Relaxed structures: Pnma Cd2GeAs4(100) on Fd-3m Si(111)

1 cell of Cd2GeAs4(100) on 8 of Si(111), with [010] along [10-1]; the film is strained by +4.5% and +3.6% in the plane and −2.8% along its normal. The learned potential PET-MAD placed the film on the substrate, for up to three pairs of terminations. DFT then relaxed up to 6 Å on each side of the interface, with the rest of the substrate held and the rest of the film rigid, and the same atoms of each slab alone.

The interface (56 As, 28 Cd, 14 Ge, 8 H and 128 Si atoms), relaxed in r2SCAN+rVV10:
234
Lattice="7.6806 0 0 0 13.3032 0 0 0 64" pbc="T T F"
H 0.012 0.006 7.482
H 3.852 0.006 7.482
H 1.932 3.332 7.482
H 5.772 3.332 7.482
H 0.012 6.657 7.482
H 3.852 6.657 7.482
H 1.932 9.983 7.482
H 5.772 9.983 7.482
Si 0.009 0.004 8.976
Si 3.849 0.004 8.976
Si 1.929 3.33 8.976
Si 5.769 3.33 8.976
Si 0.009 6.655 8.976
Si 3.849 6.655 8.976
Si 1.929 9.981 8.976
Si 5.769 9.981 8.976
Si 1.928 1.111 9.732
Si 5.768 1.111 9.732
Si 0.008 4.437 9.732
Si 3.848 4.437 9.732
Si 1.928 7.763 9.732
Si 5.768 7.763 9.732
Si 0.008 11.088 9.732
Si 3.848 11.088 9.732
Si 1.929 1.112 12.081
Si 5.77 1.112 12.081
Si 0.009 4.438 12.081
Si 3.85 4.438 12.081
Si 1.929 7.764 12.081
Si 5.77 7.764 12.081
Si 0.009 11.09 12.081
Si 3.85 11.09 12.081
Si 0.01 2.22 12.861
Si 3.85 2.22 12.861
Si 1.93 5.546 12.861
Si 5.77 5.546 12.861
Si 0.01 8.872 12.861
Si 3.85 8.872 12.861
Si 1.93 12.198 12.861
Si 5.77 12.198 12.861
Si 0 2.217 15.208
Si 3.84 2.217 15.208
Si 1.92 5.543 15.208
Si 5.76 5.543 15.208
Si 0 8.869 15.208
Si 3.84 8.869 15.208
Si 1.92 12.195 15.208
Si 5.76 12.195 15.208
Si 0 0 15.992
Si 3.84 0 15.992
Si 1.92 3.326 15.992
Si 5.76 3.326 15.992
Si 0 6.652 15.992
Si 3.84 6.652 15.992
Si 1.92 9.977 15.992
Si 5.76 9.977 15.992
Si 0 0 18.343
Si 3.84 0 18.343
Si 1.92 3.326 18.343
Si 5.76 3.326 18.343
Si 0 6.652 18.343
Si 3.84 6.652 18.343
Si 1.92 9.977 18.343
Si 5.76 9.977 18.343
Si 1.92 1.109 19.127
Si 5.76 1.109 19.127
Si 0 4.434 19.127
Si 3.84 4.434 19.127
Si 1.92 7.76 19.127
Si 5.76 7.76 19.127
Si 0 11.086 19.127
Si 3.84 11.086 19.127
Si 1.92 1.109 21.479
Si 5.76 1.109 21.479
Si 0 4.434 21.479
Si 3.84 4.434 21.479
Si 1.92 7.76 21.479
Si 5.76 7.76 21.479
Si 0 11.086 21.479
Si 3.84 11.086 21.479
Si 0 2.217 22.263
Si 3.84 2.217 22.263
Si 1.92 5.543 22.263
Si 5.76 5.543 22.263
Si 0 8.869 22.263
Si 3.84 8.869 22.263
Si 1.92 12.195 22.263
Si 5.76 12.195 22.263
Si 0 2.217 24.614
Si 3.84 2.217 24.614
Si 1.92 5.543 24.614
Si 5.76 5.543 24.614
Si 0 8.869 24.614
Si 3.84 8.869 24.614
Si 1.92 12.195 24.614
Si 5.76 12.195 24.614
Si 0 0 25.398
Si 3.84 0 25.398
Si 1.92 3.326 25.398
Si 5.76 3.326 25.398
Si 0 6.652 25.398
Si 3.84 6.652 25.398
Si 1.92 9.977 25.398
Si 5.76 9.977 25.398
Si 3.843 6.651 27.741
Si 7.673 6.651 27.741
Si 5.758 9.99 27.745
Si 3.839 0.01 27.758
Si 7.677 0.01 27.758
Si 1.918 3.299 27.765
Si 5.758 3.314 27.758
Si 1.918 10.001 27.763
Si 0.001 4.429 28.526
Si 3.833 4.429 28.526
Si 1.918 7.756 28.49
Si 5.758 7.765 28.523
Si 3.852 11.109 28.545
Si 7.663 11.109 28.545
Si 1.917 1.093 28.605
Si 5.757 1.111 28.57
Si 1.916 7.846 30.822
Si 5.756 1.026 30.94
Si 3.84 4.422 30.893
Si 7.672 4.422 30.892
Si 5.756 7.823 30.871
Si 3.916 11.143 30.889
Si 7.596 11.143 30.889
Si 1.916 1.047 31.011
Si 1.915 5.601 31.551
Si 5.756 5.59 31.588
Si 0 8.92 31.604
Si 3.832 8.92 31.603
Si 3.855 2.209 31.701
Si 7.656 2.209 31.702
Si 1.916 12.082 31.7
Si 5.756 12.214 31.977
As 1.915 5.443 33.956
Ge 5.755 5.533 33.969
As 1.915 11.62 34.026
As 3.932 1.976 34.112
As 7.577 1.975 34.112
Cd 0.259 9.269 34.087
Cd 3.57 9.27 34.086
Ge 1.914 3.168 34.991
As 0.05 6.648 34.985
As 3.779 6.648 34.984
Cd 4.204 12.56 34.972
Cd 7.307 12.559 34.974
As 5.755 3.344 35.12
As 5.755 10.254 35.24
As 1.915 9.757 37.231
As 1.914 3.674 37.376
Cd 0.155 5.883 37.54
Cd 3.667 5.881 37.537
Ge 5.755 9.741 37.55
As 3.957 13.1 37.699
As 7.556 13.103 37.699
As 0.081 8.516 38.339
As 3.748 8.513 38.338
Cd 3.982 2.426 38.64
Cd 7.528 2.432 38.645
As 5.751 4.606 38.645
Ge 1.914 11.872 38.611
As 5.759 11.867 38.864
As 1.915 5.217 40.743
Ge 5.754 5.22 40.997
Cd 0.139 9.083 40.962
Cd 3.695 9.087 40.96
As 1.914 11.256 40.963
As 3.92 1.866 41.264
As 7.589 1.867 41.267
As 0.08 6.461 41.856
As 3.75 6.467 41.852
Ge 1.915 3.109 42.12
As 5.758 10.377 42.162
Cd 3.98 12.55 42.158
Cd 7.531 12.551 42.16
As 5.751 3.115 42.372
As 1.915 9.765 44.265
As 1.916 3.72 44.476
Cd 0.14 5.892 44.478
Cd 3.687 5.894 44.471
Ge 5.755 9.761 44.518
As 3.922 13.111 44.783
As 7.591 13.116 44.784
As 0.081 8.516 45.367
As 3.748 8.513 45.366
Ge 1.914 11.872 45.639
Cd 3.982 2.426 45.668
Cd 7.528 2.432 45.673
As 5.751 4.606 45.673
As 5.759 11.867 45.892
As 1.915 5.217 47.771
Ge 5.754 5.22 48.025
Cd 0.139 9.083 47.99
Cd 3.695 9.087 47.988
As 1.914 11.256 47.991
As 3.92 1.866 48.292
As 7.589 1.867 48.295
As 0.08 6.461 48.884
As 3.75 6.467 48.88
Ge 1.915 3.109 49.148
As 5.758 10.377 49.19
Cd 3.98 12.55 49.186
Cd 7.531 12.551 49.188
As 5.751 3.115 49.4
As 1.915 9.765 51.293
As 1.916 3.72 51.504
Cd 0.14 5.892 51.506
Cd 3.687 5.894 51.499
Ge 5.755 9.761 51.546
As 3.922 13.111 51.811
As 7.591 13.116 51.812
As 0.064 8.53 52.401
As 3.767 8.527 52.4
Cd 3.99 2.454 52.692
Cd 7.516 2.459 52.694
As 5.752 4.635 52.706
Ge 1.915 11.838 52.673
As 5.759 11.89 52.871
As 1.914 5.334 54.938
Cd 3.963 9.087 55.048
Cd 7.543 9.091 55.048
As 1.913 11.19 55.002
Ge 5.754 5.271 55.082
As 3.903 1.866 55.277
As 7.604 1.867 55.279
Cd 4.182 12.49 55.656
Cd 7.322 12.485 55.655
As 0.039 6.482 56.006
As 3.792 6.482 56.008
Ge 1.915 3.095 56.292
As 5.754 3.09 56.364
As 5.753 10.462 56.552

The strained slab of Pnma Cd2GeAs4(100) alone (56 As, 28 Cd and 14 Ge atoms), relaxed in r2SCAN+rVV10:
98
Lattice="7.6806 0 0 0 13.3032 0 0 0 36" pbc="T T F"
As 1.912 11.195 6.429
As 1.911 5.276 6.657
Ge 5.752 5.353 6.747
As 3.87 1.839 7.157
As 7.632 1.838 7.157
Cd 0.39 9.174 7.427
Cd 3.435 9.175 7.428
As 0.075 6.505 7.776
As 3.748 6.506 7.774
As 5.751 3.043 8.034
Ge 1.91 3.141 8.006
Cd 0.149 12.481 8.018
Cd 3.675 12.482 8.019
As 5.753 10.405 8.066
As 1.914 9.768 10.203
As 1.913 3.728 10.379
Cd 0.161 5.917 10.389
Cd 3.66 5.916 10.386
Ge 5.753 9.804 10.399
As 3.926 13.117 10.66
As 7.584 13.12 10.659
As 0.079 8.539 11.264
As 3.747 8.536 11.263
Ge 1.913 11.895 11.536
Cd 3.981 2.449 11.565
Cd 7.527 2.454 11.57
As 5.75 4.629 11.57
As 5.757 11.889 11.789
As 1.914 5.24 13.668
Ge 5.752 5.243 13.922
Cd 0.138 9.106 13.887
Cd 3.694 9.109 13.885
As 1.912 11.279 13.888
As 3.919 1.889 14.189
As 7.587 1.89 14.192
As 0.078 6.484 14.781
As 3.749 6.49 14.777
Ge 1.914 3.132 15.045
As 5.756 10.399 15.087
Cd 3.979 12.573 15.083
Cd 7.53 12.574 15.085
As 5.75 3.137 15.297
As 1.914 9.788 17.19
As 1.915 3.743 17.401
Cd 0.139 5.915 17.403
Cd 3.686 5.917 17.396
Ge 5.754 9.784 17.443
As 3.921 13.134 17.708
As 7.589 13.139 17.709
As 0.079 8.539 18.292
As 3.747 8.536 18.291
Cd 3.981 2.449 18.593
Cd 7.527 2.454 18.598
As 5.75 4.629 18.598
Ge 1.913 11.895 18.564
As 5.757 11.889 18.817
As 1.914 5.24 20.697
Cd 0.138 9.106 20.915
Cd 3.694 9.109 20.913
As 1.912 11.279 20.916
Ge 5.752 5.243 20.95
As 3.919 1.889 21.217
As 7.587 1.89 21.22
As 0.078 6.484 21.809
As 3.749 6.49 21.805
Ge 1.914 3.132 22.073
As 5.756 10.399 22.115
Cd 3.979 12.573 22.111
Cd 7.53 12.574 22.113
As 5.75 3.137 22.325
As 1.914 9.788 24.218
As 1.915 3.743 24.429
Cd 0.139 5.915 24.431
Cd 3.686 5.917 24.424
Ge 5.754 9.784 24.471
As 3.921 13.134 24.736
As 7.589 13.139 24.737
As 0.063 8.553 25.326
As 3.766 8.55 25.325
Cd 3.989 2.477 25.617
Cd 7.514 2.482 25.619
As 5.75 4.658 25.632
Ge 1.914 11.86 25.598
As 5.758 11.913 25.796
As 1.913 5.356 27.863
As 1.912 11.213 27.927
Ge 5.752 5.294 28.007
Cd 3.961 9.11 27.973
Cd 7.542 9.113 27.973
As 3.902 1.889 28.202
As 7.603 1.889 28.204
Cd 4.18 12.512 28.581
Cd 7.321 12.508 28.58
As 0.038 6.505 28.931
As 3.791 6.505 28.933
Ge 1.914 3.118 29.217
As 5.753 3.113 29.29
As 5.752 10.485 29.477
